Relaxed point defects in Au5InSi (P4/mmm)

Each is one defect in a periodic cell, named by the atoms that it adds and removes. Nearby atoms may have rearranged, and its site needn't be the most stable one. Unless it was free, the lattice is the bulk crystal's, which may come from another functional.

One Au vacancy (Au39In8Si8), relaxed in r2SCAN:
55
Lattice="0 -8.5546 6.9374 -8.5546 0 6.9374 -17.1092 -17.1092 13.8749" pbc="T T T"
Si -4.277 -4.277 3.469
Si 0 -4.277 3.469
Si -4.277 0 3.469
Au -2.137 -4.294 4.908
Au -4.294 -2.137 4.908
Au -8.555 -8.555 6.937
Au -4.299 -8.555 6.937
In -2.05 -6.504 6.937
In -6.406 -6.406 6.937
Au -8.555 -4.299 6.937
Au -4.277 -4.277 6.937
In -6.504 -2.05 6.937
Au -8.555 -10.689 8.98
Au -4.261 -10.692 8.967
Au -10.689 -8.555 8.98
Au -6.421 -8.555 8.98
Au -8.555 -6.421 8.98
Au -10.692 -4.261 8.967
Si -12.832 -12.832 10.406
Si -8.555 -12.832 10.406
Si -12.832 -8.555 10.406
Si -8.555 -8.555 10.466
Au -10.692 -12.816 11.845
Au -6.417 -12.816 11.845
Au -12.816 -10.692 11.845
Au -12.816 -6.417 11.845
Au -8.555 -10.675 11.865
Au -10.675 -8.555 11.865
Au -6.434 -8.555 11.865
Au -8.555 -6.434 11.865
Au -12.81 -17.109 13.875
In -15.059 -15.059 13.875
In -10.703 -14.961 13.875
Au -17.109 -12.81 13.875
Au -12.832 -12.832 13.875
In -14.961 -10.703 13.875
In -10.605 -10.605 13.875
Au -17.109 -19.229 15.885
Au -12.848 -19.246 15.904
Au -19.229 -17.109 15.885
Au -14.989 -17.109 15.885
Au -17.109 -14.989 15.885
Au -12.848 -14.972 15.904
Au -19.246 -12.848 15.904
Au -14.972 -12.848 15.904
Si -17.109 -17.109 17.283
Au -14.972 -21.403 18.783
Au -17.109 -19.243 18.769
Au -19.243 -17.109 18.769
Au -14.975 -17.109 18.769
Au -21.403 -14.972 18.783
Au -17.109 -14.975 18.769
In -19.257 -19.257 20.812
Au -21.37 -23.527 22.842
Au -23.527 -21.37 22.842

One In vacancy (Au40In7Si8), relaxed in r2SCAN:
55
Lattice="0 -8.5546 6.9374 -8.5546 0 6.9374 -17.1092 -17.1092 13.8749" pbc="T T T"
Au -2.119 -4.273 4.901
Au -4.273 -2.119 4.901
In -6.416 -6.416 6.937
Au -6.416 -8.576 8.948
Au -8.576 -6.416 8.948
Au -8.559 -10.713 8.974
Au -4.273 -10.713 8.974
Au -10.713 -8.559 8.974
Au -10.713 -4.273 8.974
Si -8.541 -8.541 10.397
Si -4.291 -8.541 10.397
Si -8.541 -4.291 10.397
Au -10.713 -12.827 11.838
Au -12.827 -10.713 11.838
Au -8.559 -10.674 11.838
Au -10.674 -8.559 11.838
Au -6.416 -12.81 11.864
Au -6.416 -8.491 11.853
Au -12.81 -6.416 11.864
Au -8.491 -6.416 11.853
Au -17.024 -17.024 13.875
Au -12.917 -17.024 13.875
In -10.749 -14.971 13.875
Au -17.024 -12.917 13.875
Au -12.917 -12.917 13.875
Au -8.587 -12.799 13.875
In -14.971 -10.749 13.875
In -10.693 -10.693 13.875
Au -12.799 -8.587 13.875
Au -17.114 -19.229 15.912
Au -12.827 -19.229 15.912
Au -19.229 -17.114 15.912
Au -14.971 -17.045 15.897
Au -17.045 -14.971 15.897
Au -12.896 -14.971 15.897
Au -14.971 -12.896 15.897
Au -19.229 -12.827 15.912
Si -17.096 -17.096 17.353
Si -12.846 -17.096 17.353
Si -17.096 -12.846 17.353
Si -12.846 -12.846 17.353
Au -14.971 -21.45 18.79
Au -17.114 -19.267 18.775
Au -19.267 -17.114 18.775
Au -14.971 -17.131 18.802
Au -21.45 -14.971 18.79
Au -17.131 -14.971 18.802
In -19.192 -23.525 20.812
Au -21.354 -21.354 20.812
In -23.525 -19.192 20.812
In -19.248 -19.248 20.812
Au -17.142 -17.142 20.812
Au -21.365 -23.525 22.823
Au -23.525 -21.365 22.823
Si -21.4 -21.4 24.271

One Si vacancy (Au40In8Si7), relaxed in r2SCAN:
55
Lattice="0 -8.5546 6.9374 -8.5546 0 6.9374 -17.1092 -17.1092 13.8749" pbc="T T T"
Si -4.277 -4.277 3.469
Au -2.135 -4.27 4.91
Au -4.27 -2.135 4.91
Au -4.277 -8.555 6.937
In -6.434 -6.434 6.926
Au -8.555 -4.277 6.937
Au -4.277 -4.277 6.937
Au -8.555 -10.722 8.981
Au -4.27 -10.689 8.965
Au -10.722 -8.555 8.981
Au -6.387 -8.555 8.981
Au -8.555 -6.387 8.981
Au -10.689 -4.27 8.965
Si -12.832 -12.832 10.406
Si -8.555 -8.555 10.406
Au -10.689 -12.839 11.847
Au -6.42 -12.839 11.847
Au -12.839 -10.689 11.847
Au -8.555 -10.722 11.831
Au -10.722 -8.555 11.831
Au -6.387 -8.555 11.831
Au -12.839 -6.42 11.847
Au -8.555 -6.387 11.831
Au -17.109 -17.109 13.894
Au -12.832 -17.109 13.875
In -14.989 -14.989 13.886
In -10.675 -14.989 13.864
Au -17.109 -12.832 13.875
Au -12.832 -12.832 13.875
In -14.989 -10.675 13.864
In -10.675 -10.675 13.886
Au -17.109 -19.152 15.946
Au -12.839 -19.244 15.902
Au -19.152 -17.109 15.946
Au -15.066 -17.109 15.946
Au -17.109 -15.066 15.946
Au -12.839 -14.975 15.902
Au -19.244 -12.839 15.902
Au -14.975 -12.839 15.902
Si -17.109 -21.272 17.344
Si -21.272 -17.109 17.344
Si -12.947 -17.109 17.344
Si -17.109 -12.947 17.344
Au -17.109 -19.152 18.742
Au -19.152 -17.109 18.742
Au -15.066 -17.109 18.742
Au -17.109 -15.066 18.742
Au -14.975 -21.379 18.785
Au -21.379 -14.975 18.785
In -19.23 -23.543 20.824
In -23.543 -19.23 20.824
In -19.23 -19.23 20.801
Au -17.109 -17.109 20.793
Au -21.379 -23.529 22.84
Au -23.529 -21.379 22.84
